Relaxed structures from a DFT study of these cases:
- tris(dimethylamino)silane adsorbed on a full inhibitor layer of aniline (bound by aniline → C6H6N* + ½ H2; 1.9 per nm²) on bare Ru(0001)
- the reaction SiH(NMe2)3 → Si(NMe2)3* + H* (SiH(NMe2)3 = tris(dimethylamino)silane) at a full inhibitor layer of aniline (bound by aniline → C6H6N* + ½ H2; 1.9 per nm²) on bare Ru(0001)
- the reaction [C6H5N]H* + SiH(NMe2)3 → [C6H5N]SiH(NMe2)2* + HNMe2 (SiH(NMe2)3 = tris(dimethylamino)silane) at a full inhibitor layer of aniline (bound by aniline → C6H6N* + ½ H2; 1.9 per nm²) on bare Ru(0001)
- tris(dimethylamino)silane adsorbed on a full inhibitor layer of aniline (bound by aniline → C6H6N* + ½ H2; 1.9 per nm²), less one molecule per cell, on bare Ru(0001)
- the reaction SiH(NMe2)3 → Si(NMe2)3* + H* (SiH(NMe2)3 = tris(dimethylamino)silane) at a full inhibitor layer of aniline (bound by aniline → C6H6N* + ½ H2; 1.9 per nm²), less one molecule per cell, on bare Ru(0001)

They can include metastable forms and reference structures, such as a clean host or a free molecule. Learned potentials proposed many of the starting structures, and made any amorphous part.

A slab (C24H37N6Ru100Si), relaxed in r2SCAN+rVV10 with the first 50 atoms held:
168
Lattice="13.485 0 0 -6.7425 11.6784 0 0 0 27.5" pbc="T T F"
Ru 0 1.557 6
Ru 2.697 1.557 6
Ru 5.394 1.557 6
Ru 8.091 1.557 6
Ru 10.788 1.557 6
Ru -1.349 3.893 6
Ru 1.348 3.893 6
Ru 4.045 3.893 6
Ru 6.742 3.893 6
Ru 9.439 3.893 6
Ru -2.697 6.229 6
Ru 0 6.229 6
Ru 2.697 6.229 6
Ru 5.394 6.229 6
Ru 8.091 6.229 6
Ru -4.046 8.564 6
Ru -1.349 8.564 6
Ru 1.348 8.564 6
Ru 4.045 8.564 6
Ru 6.742 8.564 6
Ru -5.394 10.9 6
Ru -2.697 10.9 6
Ru 0 10.9 6
Ru 2.697 10.9 6
Ru 5.394 10.9 6
Ru 1.348 0.779 8.126
Ru 4.045 0.779 8.126
Ru 6.742 0.779 8.126
Ru 9.439 0.779 8.126
Ru 12.136 0.779 8.126
Ru 0 3.114 8.126
Ru 2.697 3.114 8.126
Ru 5.394 3.114 8.126
Ru 8.091 3.114 8.126
Ru 10.788 3.114 8.126
Ru -1.349 5.45 8.126
Ru 1.348 5.45 8.126
Ru 4.045 5.45 8.126
Ru 6.742 5.45 8.126
Ru 9.439 5.45 8.126
Ru -2.697 7.786 8.126
Ru 0 7.786 8.126
Ru 2.697 7.786 8.126
Ru 5.394 7.786 8.126
Ru 8.091 7.786 8.126
Ru -4.046 10.121 8.126
Ru -1.349 10.121 8.126
Ru 1.348 10.121 8.126
Ru 4.045 10.121 8.126
Ru 6.742 10.121 8.126
Ru 2.691 1.566 10.238
Ru -1.346 3.895 10.226
Ru 1.347 3.903 10.249
Ru 4.056 3.894 10.249
Ru 6.75 3.88 10.25
Ru 9.44 3.9 10.249
Ru 5.4 6.227 10.225
Ru -1.345 8.558 10.24
Ru 4.045 8.567 10.248
Ru 6.749 8.56 10.248
Ru -2.693 10.905 10.223
Ru 5.404 1.549 10.264
Ru -0.003 1.555 10.258
Ru 8.104 1.55 10.266
Ru 10.8 1.552 10.255
Ru -2.704 6.234 10.262
Ru 0.006 6.218 10.266
Ru 2.698 6.233 10.258
Ru 8.086 6.234 10.275
Ru -4.044 8.564 10.264
Ru 1.35 8.568 10.257
Ru -5.386 10.906 10.254
Ru 0.001 10.911 10.262
Ru 2.702 10.906 10.259
Ru 5.398 10.901 10.253
Ru 12.165 0.728 12.297
Ru 1.346 0.78 12.299
Ru 4.028 0.837 12.323
Ru 9.462 0.75 12.332
Ru 0.037 3.091 12.33
Ru 2.704 3.125 12.268
Ru 5.416 3.118 12.295
Ru 8.117 3.095 12.277
Ru 10.782 3.111 12.317
Ru 4.05 5.44 12.322
Ru -1.366 5.506 12.348
Ru 9.452 5.46 12.3
Ru -2.684 7.792 12.289
Ru 0.034 7.809 12.278
Ru 2.666 7.831 12.294
Ru 5.394 7.815 12.305
Ru -4.05 10.129 12.321
Ru -1.319 10.094 12.326
Ru 1.389 10.093 12.287
Ru 4.05 10.137 12.289
Ru 6.72 10.155 12.282
Ru 6.776 0.796 12.37
Ru 6.784 5.392 12.354
Ru 1.372 5.473 12.358
Ru 8.1 7.797 12.357
C 5.397 0.039 14.44
C 2.902 0.1 14.394
C -1.188 2.636 14.416
C 11.033 3.313 14.447
C 5.637 4.74 14.416
C -2.447 4.751 14.416
C 4.284 6.793 14.422
C 6.771 6.964 14.448
C 5.472 7.611 14.437
C -2.69 9.611 14.446
N 6.578 0.72 14.497
C 4.16 0.796 14.452
C 0.058 3.344 14.46
C 0.046 4.797 14.455
N 1.238 5.449 14.508
C 4.343 5.37 14.472
C -1.224 5.495 14.496
C 6.84 5.517 14.497
N 7.891 7.743 14.501
C -3.914 10.346 14.474
C -1.41 10.267 14.471
H 10.023 0.317 14.646
H 2.003 0.659 14.668
H 12.304 1.59 14.709
H 5.711 3.683 14.69
H 10.116 5.264 14.698
H 1.077 6.431 14.735
H 3.346 7.263 14.71
H -2.728 8.557 14.729
H 7.324 0.087 14.802
H 8.684 7.169 14.789
H -4.808 9.859 14.846
H 4.201 1.796 14.873
H 10.188 2.796 14.881
H 0.932 2.874 14.899
H 3.483 4.833 14.854
H 7.74 5.062 14.9
H -1.228 6.505 14.895
H 5.415 8.606 14.867
H -0.555 9.741 14.881
H 5.84 11.273 14.957
H 2.603 9.336 15.113
H 1.031 8.923 15.79
H 7.807 2 16.039
C 2.002 9.378 16.026
C 5.93 11.101 16.036
Si 9.924 0.122 16.155
H 6.465 10.15 16.159
H 8.796 3.438 16.369
H 13.309 0.213 16.467
N 1.844 10.755 16.458
N 4.626 11.023 16.656
C 8.502 2.449 16.755
H 2.483 8.752 16.796
N 9.667 1.612 16.966
H -0.115 10.642 17.216
H 11.011 3.205 17.302
C 0.898 10.904 17.546
H 7.96 2.626 17.695
C 10.691 2.258 17.76
H 7.626 0.253 17.903
H 11.565 1.614 17.853
H 5.095 9.438 17.958
C 4.67 10.449 17.99
H 1.148 10.25 18.396
H 3.665 10.385 18.41
H 5.285 11.046 18.679
H 10.322 2.484 18.77

A slab (C24H37N6Ru100Si), relaxed in r2SCAN+rVV10 with the first 50 atoms held:
168
Lattice="13.485 0 0 -6.7425 11.6784 0 0 0 27.5" pbc="T T F"
Ru 0 1.557 6
Ru 2.697 1.557 6
Ru 5.394 1.557 6
Ru 8.091 1.557 6
Ru 10.788 1.557 6
Ru -1.349 3.893 6
Ru 1.348 3.893 6
Ru 4.045 3.893 6
Ru 6.742 3.893 6
Ru 9.439 3.893 6
Ru -2.697 6.229 6
Ru 0 6.229 6
Ru 2.697 6.229 6
Ru 5.394 6.229 6
Ru 8.091 6.229 6
Ru -4.046 8.564 6
Ru -1.349 8.564 6
Ru 1.348 8.564 6
Ru 4.045 8.564 6
Ru 6.742 8.564 6
Ru -5.394 10.9 6
Ru -2.697 10.9 6
Ru 0 10.9 6
Ru 2.697 10.9 6
Ru 5.394 10.9 6
Ru 1.348 0.779 8.126
Ru 4.045 0.779 8.126
Ru 6.742 0.779 8.126
Ru 9.439 0.779 8.126
Ru 12.136 0.779 8.126
Ru 0 3.114 8.126
Ru 2.697 3.114 8.126
Ru 5.394 3.114 8.126
Ru 8.091 3.114 8.126
Ru 10.788 3.114 8.126
Ru -1.349 5.45 8.126
Ru 1.348 5.45 8.126
Ru 4.045 5.45 8.126
Ru 6.742 5.45 8.126
Ru 9.439 5.45 8.126
Ru -2.697 7.786 8.126
Ru 0 7.786 8.126
Ru 2.697 7.786 8.126
Ru 5.394 7.786 8.126
Ru 8.091 7.786 8.126
Ru -4.046 10.121 8.126
Ru -1.349 10.121 8.126
Ru 1.348 10.121 8.126
Ru 4.045 10.121 8.126
Ru 6.742 10.121 8.126
Ru 2.69 1.563 10.238
Ru -1.348 3.894 10.225
Ru 4.054 3.893 10.25
Ru 6.747 3.88 10.248
Ru 9.438 3.899 10.248
Ru 5.398 6.227 10.225
Ru -1.346 8.557 10.241
Ru 4.042 8.566 10.246
Ru 6.747 8.561 10.249
Ru -2.693 10.902 10.225
Ru 5.402 1.548 10.263
Ru -0.004 1.554 10.255
Ru 8.1 1.551 10.257
Ru 10.798 1.553 10.253
Ru 1.346 3.902 10.25
Ru -2.706 6.232 10.262
Ru 0.005 6.218 10.267
Ru 2.697 6.232 10.26
Ru 8.083 6.233 10.276
Ru -4.044 8.564 10.264
Ru 1.349 8.566 10.257
Ru -5.387 10.903 10.255
Ru -0.001 10.909 10.266
Ru 2.7 10.908 10.257
Ru 5.399 10.9 10.255
Ru 12.158 0.726 12.302
Ru 1.346 0.778 12.297
Ru 4.029 0.833 12.32
Ru 9.454 0.755 12.305
Ru 0.034 3.086 12.326
Ru 2.704 3.122 12.269
Ru 5.414 3.114 12.295
Ru 8.114 3.09 12.276
Ru 10.778 3.105 12.323
Ru 4.05 5.438 12.319
Ru 6.78 5.396 12.346
Ru -1.362 5.498 12.337
Ru 9.448 5.456 12.299
Ru -2.683 7.788 12.292
Ru 0.034 7.806 12.279
Ru 2.665 7.832 12.298
Ru 5.39 7.819 12.308
Ru -4.049 10.129 12.32
Ru -1.317 10.089 12.333
Ru 1.393 10.099 12.29
Ru 4.046 10.149 12.292
Ru 6.72 10.156 12.285
Ru 6.779 0.793 12.374
Ru 1.366 5.47 12.36
Ru 8.101 7.794 12.356
C 5.41 0.03 14.446
C 2.914 0.081 14.406
C -1.18 2.582 14.421
C -2.468 4.678 14.431
C 5.599 4.762 14.428
C 4.284 6.839 14.418
C 6.773 6.964 14.447
C 5.485 7.633 14.441
C -2.668 9.598 14.446
N 6.584 0.721 14.503
C 4.168 0.781 14.452
C 11.032 3.244 14.46
C 0.053 3.31 14.46
C 0.024 4.762 14.453
C -1.255 5.442 14.49
N 1.209 5.429 14.505
C 4.318 5.412 14.472
C 6.815 5.516 14.495
N 7.905 7.724 14.498
C -3.896 10.328 14.476
C -1.391 10.257 14.482
H 2.013 0.635 14.678
H 12.33 1.53 14.7
H 5.655 3.704 14.7
H 10.089 5.178 14.713
H 1.038 6.408 14.74
H 3.351 7.327 14.698
H -2.704 8.543 14.725
H 7.342 0.109 14.818
H 3.444 4.891 14.846
H 8.69 7.137 14.781
H -4.791 9.834 14.84
H 10.326 0.264 14.916
H 4.205 1.782 14.869
H 10.188 2.713 14.883
H 0.939 2.851 14.887
H 7.709 5.044 14.893
H -1.277 6.451 14.892
H 5.451 8.628 14.871
H -0.535 9.733 14.893
H 2.787 9.56 15.131
H 5.856 11.112 15.221
H 1.231 9.048 15.774
C 2.19 9.507 16.049
H 8.599 3.323 16.343
C 6.038 11.051 16.3
Si 10.094 0.211 16.398
H 7.738 1.78 16.359
H 6.442 10.051 16.508
H 0.084 0.101 16.556
N 1.995 10.838 16.598
H 2.693 8.83 16.758
C 8.442 2.396 16.919
N 4.819 11.283 17.042
N 9.697 1.706 17.143
H 10.852 3.474 17.213
H 0.091 10.569 17.449
C 1.111 10.842 17.748
C 10.685 2.549 17.784
H 11.639 2.029 17.865
H 7.974 2.688 17.87
H 7.823 0.153 18.202
H 1.433 10.123 18.516
C 4.941 11.01 18.46
H 5.209 9.961 18.641
H 10.359 2.837 18.792
H 5.713 11.634 18.931
H 3.996 11.212 18.97

A slab (C24H37N6Ru100Si), relaxed in r2SCAN+rVV10 with the first 50 atoms held:
168
Lattice="13.485 0 0 -6.7425 11.6784 0 0 0 27.5" pbc="T T F"
Ru 0 1.557 6
Ru 2.697 1.557 6
Ru 5.394 1.557 6
Ru 8.091 1.557 6
Ru 10.788 1.557 6
Ru -1.349 3.893 6
Ru 1.348 3.893 6
Ru 4.045 3.893 6
Ru 6.742 3.893 6
Ru 9.439 3.893 6
Ru -2.697 6.229 6
Ru 0 6.229 6
Ru 2.697 6.229 6
Ru 5.394 6.229 6
Ru 8.091 6.229 6
Ru -4.046 8.564 6
Ru -1.349 8.564 6
Ru 1.348 8.564 6
Ru 4.045 8.564 6
Ru 6.742 8.564 6
Ru -5.394 10.9 6
Ru -2.697 10.9 6
Ru 0 10.9 6
Ru 2.697 10.9 6
Ru 5.394 10.9 6
Ru 1.348 0.779 8.126
Ru 4.045 0.779 8.126
Ru 6.742 0.779 8.126
Ru 9.439 0.779 8.126
Ru 12.136 0.779 8.126
Ru 0 3.114 8.126
Ru 2.697 3.114 8.126
Ru 5.394 3.114 8.126
Ru 8.091 3.114 8.126
Ru 10.788 3.114 8.126
Ru -1.349 5.45 8.126
Ru 1.348 5.45 8.126
Ru 4.045 5.45 8.126
Ru 6.742 5.45 8.126
Ru 9.439 5.45 8.126
Ru -2.697 7.786 8.126
Ru 0 7.786 8.126
Ru 2.697 7.786 8.126
Ru 5.394 7.786 8.126
Ru 8.091 7.786 8.126
Ru -4.046 10.121 8.126
Ru -1.349 10.121 8.126
Ru 1.348 10.121 8.126
Ru 4.045 10.121 8.126
Ru 6.742 10.121 8.126
Ru 2.682 1.566 10.237
Ru -1.348 3.892 10.241
Ru 1.348 3.906 10.241
Ru 4.054 3.892 10.244
Ru 6.745 3.881 10.239
Ru 9.441 3.89 10.248
Ru 2.699 6.236 10.249
Ru 5.402 6.225 10.222
Ru -1.347 8.556 10.232
Ru 4.049 8.567 10.25
Ru 6.751 8.558 10.248
Ru -5.386 10.908 10.247
Ru -2.697 10.902 10.214
Ru 8.11 1.549 10.263
Ru -0.001 1.558 10.256
Ru 5.403 1.551 10.256
Ru 10.787 1.553 10.263
Ru -2.7 6.233 10.262
Ru 0.003 6.217 10.26
Ru 8.087 6.232 10.269
Ru -4.044 8.563 10.264
Ru 1.345 8.569 10.257
Ru 0.01 10.912 10.258
Ru 2.709 10.913 10.264
Ru 5.387 10.904 10.259
Ru 12.176 0.746 12.286
Ru 1.348 0.779 12.298
Ru 4.021 0.838 12.295
Ru 2.703 3.131 12.262
Ru 5.419 3.119 12.284
Ru 8.112 3.099 12.285
Ru 4.06 5.443 12.322
Ru 6.797 5.376 12.349
Ru 1.389 5.503 12.347
Ru 9.463 5.47 12.287
Ru -2.691 7.795 12.286
Ru 0.019 7.816 12.267
Ru 2.678 7.819 12.27
Ru 5.402 7.794 12.296
Ru -4.059 10.122 12.325
Ru -1.331 10.105 12.301
Ru 1.369 10.111 12.293
Ru 4.065 10.12 12.309
Ru 6.726 10.14 12.269
Ru 6.742 0.792 12.353
Ru 0.046 3.086 12.361
Ru 10.816 3.133 12.371
Ru -1.366 5.518 12.359
Ru 8.099 7.785 12.352
Ru 9.498 0.653 12.551
H 9.41 2.249 13.311
H 5.986 11.438 14.345
C 2.755 0.101 14.378
C 5.243 0.067 14.399
C 4.006 0.812 14.426
N 6.416 0.755 14.44
C 5.738 4.644 14.409
C 4.319 6.654 14.428
C 6.797 6.905 14.439
C 5.481 7.513 14.42
C -2.813 9.622 14.431
C -1.535 10.29 14.431
C -0.882 2.771 14.475
C 11.306 3.392 14.477
C 0.315 3.53 14.48
C -2.252 4.824 14.459
C 0.225 4.98 14.459
C 4.425 5.237 14.468
C 6.911 5.462 14.493
C -1.074 5.622 14.504
N 1.38 5.679 14.498
N 7.896 7.714 14.489
C -4.037 10.35 14.479
H 2.441 8.878 14.638
H 7.158 0.109 14.727
H 1.851 0.654 14.655
H 5.843 3.589 14.681
H 10.286 5.285 14.743
H 1.172 6.662 14.677
H -2.84 8.573 14.729
H -0.841 1.744 14.809
H 4.042 1.814 14.842
H 3.38 7.08 14.754
H 8.703 7.163 14.782
H -4.927 9.848 14.838
H 1.238 3.116 14.876
H 3.587 4.673 14.861
H 7.834 5.036 14.876
H -1.113 6.642 14.878
H 5.382 8.5 14.855
H -0.686 9.79 14.877
H 8.009 2.344 14.994
H 10.532 2.824 14.97
Si 3.007 11.628 14.986
H 0.813 8.676 15.296
H 6.428 10.121 15.431
C 5.834 11.045 15.362
C 1.803 9.119 15.495
N 4.442 10.785 15.629
N 1.733 10.55 15.662
C 8.538 2.385 15.946
N 9.58 1.383 16.014
H 13.023 0.081 16.078
H 8.969 3.391 16.077
H 2.206 8.611 16.386
H 7.784 2.266 16.74
H 4.713 9.058 16.831
H -0.023 10.468 16.826
C 4.366 10.096 16.916
C 0.996 10.873 16.875
H 7.665 0.268 17.018
H 11.248 0.929 17.213
C 10.356 1.549 17.228
H 10.677 2.596 17.327
H 3.359 10.094 17.316
H 5.011 10.587 17.659
H 1.464 10.439 17.774
H 9.778 1.299 18.132

A slab (C24H37N6Ru100Si), relaxed in r2SCAN+rVV10 with the first 50 atoms held:
168
Lattice="13.485 0 0 -6.7425 11.6784 0 0 0 27.5" pbc="T T F"
Ru 0 1.557 6
Ru 2.697 1.557 6
Ru 5.394 1.557 6
Ru 8.091 1.557 6
Ru 10.788 1.557 6
Ru -1.349 3.893 6
Ru 1.348 3.893 6
Ru 4.045 3.893 6
Ru 6.742 3.893 6
Ru 9.439 3.893 6
Ru -2.697 6.229 6
Ru 0 6.229 6
Ru 2.697 6.229 6
Ru 5.394 6.229 6
Ru 8.091 6.229 6
Ru -4.046 8.564 6
Ru -1.349 8.564 6
Ru 1.348 8.564 6
Ru 4.045 8.564 6
Ru 6.742 8.564 6
Ru -5.394 10.9 6
Ru -2.697 10.9 6
Ru 0 10.9 6
Ru 2.697 10.9 6
Ru 5.394 10.9 6
Ru 1.348 0.779 8.126
Ru 4.045 0.779 8.126
Ru 6.742 0.779 8.126
Ru 9.439 0.779 8.126
Ru 12.136 0.779 8.126
Ru 0 3.114 8.126
Ru 2.697 3.114 8.126
Ru 5.394 3.114 8.126
Ru 8.091 3.114 8.126
Ru 10.788 3.114 8.126
Ru -1.349 5.45 8.126
Ru 1.348 5.45 8.126
Ru 4.045 5.45 8.126
Ru 6.742 5.45 8.126
Ru 9.439 5.45 8.126
Ru -2.697 7.786 8.126
Ru 0 7.786 8.126
Ru 2.697 7.786 8.126
Ru 5.394 7.786 8.126
Ru 8.091 7.786 8.126
Ru -4.046 10.121 8.126
Ru -1.349 10.121 8.126
Ru 1.348 10.121 8.126
Ru 4.045 10.121 8.126
Ru 6.742 10.121 8.126
Ru 2.683 1.563 10.234
Ru -1.347 3.895 10.234
Ru 1.354 3.906 10.232
Ru 4.056 3.894 10.247
Ru 6.748 3.88 10.247
Ru 9.439 3.897 10.234
Ru 2.703 6.232 10.249
Ru 5.4 6.228 10.221
Ru -1.34 8.56 10.235
Ru 1.356 8.555 10.228
Ru 4.038 8.571 10.245
Ru 6.751 8.559 10.245
Ru -5.391 10.904 10.243
Ru -2.696 10.903 10.224
Ru 8.102 1.543 10.272
Ru -0.004 1.555 10.254
Ru 5.397 1.551 10.259
Ru 10.791 1.559 10.279
Ru -2.703 6.226 10.262
Ru 0.001 6.213 10.266
Ru 8.084 6.231 10.27
Ru -4.047 8.559 10.259
Ru 0.008 10.905 10.252
Ru 2.704 10.92 10.275
Ru 5.399 10.904 10.256
Ru 12.176 0.736 12.296
Ru 1.351 0.754 12.301
Ru 4.012 0.836 12.31
Ru 0.05 3.082 12.346
Ru 2.709 3.137 12.26
Ru 5.422 3.121 12.29
Ru 8.124 3.102 12.272
Ru 10.808 3.127 12.332
Ru 4.058 5.445 12.316
Ru 6.786 5.385 12.345
Ru 9.449 5.448 12.284
Ru -1.349 5.499 12.338
Ru 1.382 5.505 12.345
Ru -2.69 7.784 12.278
Ru 0.002 7.818 12.269
Ru 2.689 7.802 12.289
Ru 5.404 7.808 12.308
Ru -4.05 10.099 12.337
Ru -1.357 10.09 12.3
Ru 4.1 10.142 12.306
Ru 6.721 10.152 12.277
Ru 6.718 0.795 12.36
Ru 9.456 0.806 12.435
Ru 8.102 7.78 12.351
Ru 1.377 10.12 12.39
H 2.667 9.376 13.366
C 2.716 0.26 14.392
C 4.038 0.829 14.442
C -0.794 2.614 14.42
C 11.356 3.165 14.434
C 5.672 4.689 14.391
C 0.169 4.901 14.448
C 4.336 6.749 14.447
C 6.821 6.904 14.444
C 5.527 7.561 14.441
C -3.089 9.67 14.442
C -1.74 10.201 14.423
C -1.539 11.646 14.419
N 6.442 0.538 14.497
C 0.347 3.46 14.459
C -2.294 4.581 14.475
C 4.384 5.327 14.47
C -1.167 5.46 14.5
C 6.88 5.457 14.485
N 1.287 5.663 14.487
N 7.947 7.672 14.491
C -4.225 10.516 14.486
Si 1.087 11.143 14.492
H 1.881 0.9 14.691
H -0.675 1.575 14.719
H 5.736 3.628 14.653
H 1.035 6.633 14.683
H 8.737 7.08 14.748
N 9.172 0.658 14.785
H 4.169 1.834 14.829
H 10.571 2.547 14.819
H 1.299 3.106 14.848
H 10.222 4.974 14.779
H 3.407 7.211 14.756
H -3.216 8.641 14.768
H -5.171 10.118 14.831
H 3.525 4.792 14.857
H 7.782 4.995 14.877
H -1.277 6.464 14.899
H 5.49 8.55 14.885
H -0.975 9.61 14.913
H 8.079 2.462 15.01
H 3.843 10.773 14.975
H 2.025 8.547 15.168
C 10.284 0.006 15.499
H 11.152 0.666 15.546
C 8.672 1.777 15.623
N 0.984 10.172 15.936
H 9.494 2.323 16.088
C 1.592 8.88 16.111
H 5.886 2.01 16.295
H 8.042 1.407 16.437
H 0.849 8.13 16.434
H 3.243 11.421 16.521
H 2.386 8.889 16.875
H -0.21 11.563 16.984
H 3.613 2.672 17.129
H 5.473 4.365 17.138
C 0.267 10.595 17.124
H 7.141 3.76 17.232
H 4.055 0.96 17.336
N 5.712 2.233 17.273
H -0.511 9.863 17.392
C 4.326 1.98 17.614
C 6.12 3.59 17.582
H 0.943 10.681 17.988
H 4.195 2.083 18.694
H 6.111 3.733 18.666

A slab (C22H30N5Ru100Si), relaxed in r2SCAN+rVV10 with the first 50 atoms held:
158
Lattice="13.485 0 0 -6.7425 11.6784 0 0 0 27.5" pbc="T T F"
Ru 0 1.557 6
Ru 2.697 1.557 6
Ru 5.394 1.557 6
Ru 8.091 1.557 6
Ru 10.788 1.557 6
Ru -1.349 3.893 6
Ru 1.348 3.893 6
Ru 4.045 3.893 6
Ru 6.742 3.893 6
Ru 9.439 3.893 6
Ru -2.697 6.229 6
Ru 0 6.229 6
Ru 2.697 6.229 6
Ru 5.394 6.229 6
Ru 8.091 6.229 6
Ru -4.046 8.564 6
Ru -1.349 8.564 6
Ru 1.348 8.564 6
Ru 4.045 8.564 6
Ru 6.742 8.564 6
Ru -5.394 10.9 6
Ru -2.697 10.9 6
Ru 0 10.9 6
Ru 2.697 10.9 6
Ru 5.394 10.9 6
Ru 1.348 0.779 8.126
Ru 4.045 0.779 8.126
Ru 6.742 0.779 8.126
Ru 9.439 0.779 8.126
Ru 12.136 0.779 8.126
Ru 0 3.114 8.126
Ru 2.697 3.114 8.126
Ru 5.394 3.114 8.126
Ru 8.091 3.114 8.126
Ru 10.788 3.114 8.126
Ru -1.349 5.45 8.126
Ru 1.348 5.45 8.126
Ru 4.045 5.45 8.126
Ru 6.742 5.45 8.126
Ru 9.439 5.45 8.126
Ru -2.697 7.786 8.126
Ru 0 7.786 8.126
Ru 2.697 7.786 8.126
Ru 5.394 7.786 8.126
Ru 8.091 7.786 8.126
Ru -4.046 10.121 8.126
Ru -1.349 10.121 8.126
Ru 1.348 10.121 8.126
Ru 4.045 10.121 8.126
Ru 6.742 10.121 8.126
Ru 2.684 1.562 10.235
Ru -1.347 3.895 10.234
Ru 1.354 3.905 10.232
Ru 4.056 3.893 10.248
Ru 6.747 3.88 10.248
Ru 9.44 3.896 10.233
Ru 2.704 6.231 10.249
Ru 5.4 6.227 10.222
Ru -1.34 8.559 10.234
Ru 1.356 8.555 10.228
Ru 4.038 8.571 10.245
Ru 6.751 8.558 10.245
Ru -5.391 10.904 10.243
Ru -2.696 10.903 10.225
Ru 8.101 1.542 10.27
Ru -0.004 1.555 10.254
Ru 5.394 1.551 10.259
Ru 10.791 1.56 10.278
Ru -2.704 6.226 10.261
Ru 0.001 6.213 10.265
Ru 8.083 6.229 10.272
Ru -4.048 8.558 10.258
Ru 0.008 10.904 10.251
Ru 2.705 10.919 10.275
Ru 5.398 10.904 10.256
Ru 12.174 0.735 12.296
Ru 1.349 0.755 12.299
Ru 4.009 0.838 12.321
Ru 0.049 3.082 12.347
Ru 2.709 3.138 12.261
Ru 5.421 3.121 12.29
Ru 8.123 3.102 12.271
Ru 10.81 3.127 12.332
Ru 4.059 5.445 12.318
Ru 9.449 5.447 12.285
Ru -1.349 5.5 12.336
Ru 1.381 5.507 12.345
Ru -2.691 7.783 12.278
Ru 0.001 7.819 12.267
Ru 2.688 7.801 12.289
Ru 5.404 7.807 12.306
Ru -4.05 10.101 12.336
Ru -1.358 10.089 12.296
Ru 4.1 10.141 12.306
Ru 6.721 10.152 12.277
Ru 6.717 0.792 12.354
Ru 9.457 0.808 12.43
Ru 6.785 5.382 12.352
Ru 8.101 7.78 12.351
Ru 1.381 10.118 12.392
H 2.667 9.372 13.371
C 2.724 0.263 14.398
C -0.784 2.625 14.425
C 11.362 3.17 14.433
C 5.681 4.685 14.415
C 0.168 4.917 14.447
C 4.331 6.739 14.441
C 6.815 6.91 14.444
C 5.518 7.559 14.437
C -3.086 9.67 14.44
C -1.737 10.199 14.418
C -1.535 11.645 14.413
N 6.446 0.535 14.477
C 4.044 0.831 14.458
C 0.353 3.476 14.46
C -2.295 4.586 14.465
C 4.389 5.318 14.474
C -1.171 5.47 14.493
C 6.882 5.464 14.496
N 1.284 5.684 14.488
N 7.938 7.683 14.489
C -4.22 10.518 14.483
Si 1.093 11.153 14.485
H 1.887 0.901 14.694
H -0.659 1.588 14.729
H 5.752 3.628 14.685
H 1.028 6.655 14.673
H 3.396 7.195 14.744
N 9.165 0.685 14.775
H 10.582 2.552 14.827
H 1.307 3.127 14.845
H 10.22 4.975 14.769
H 8.73 7.095 14.752
H -3.215 8.641 14.766
H -5.167 10.122 14.828
H 4.186 1.828 14.864
H 8.068 2.493 14.943
H 3.53 4.782 14.858
H 7.789 5.01 14.887
H -1.287 6.474 14.894
H 5.473 8.548 14.882
H -0.97 9.607 14.903
H 3.849 10.819 14.996
H 2.152 8.632 15.27
C 10.274 0.053 15.509
H 11.134 0.721 15.563
C 8.643 1.817 15.581
N 0.982 10.21 15.948
H 9.452 2.366 16.064
C 1.654 8.958 16.182
H 7.982 1.459 16.376
H 0.942 8.172 16.485
H 3.223 11.472 16.53
H -0.337 11.552 16.881
H 2.409 9.03 16.981
C 0.219 10.641 17.102
H -0.505 9.87 17.405
H 0.87 10.835 17.969
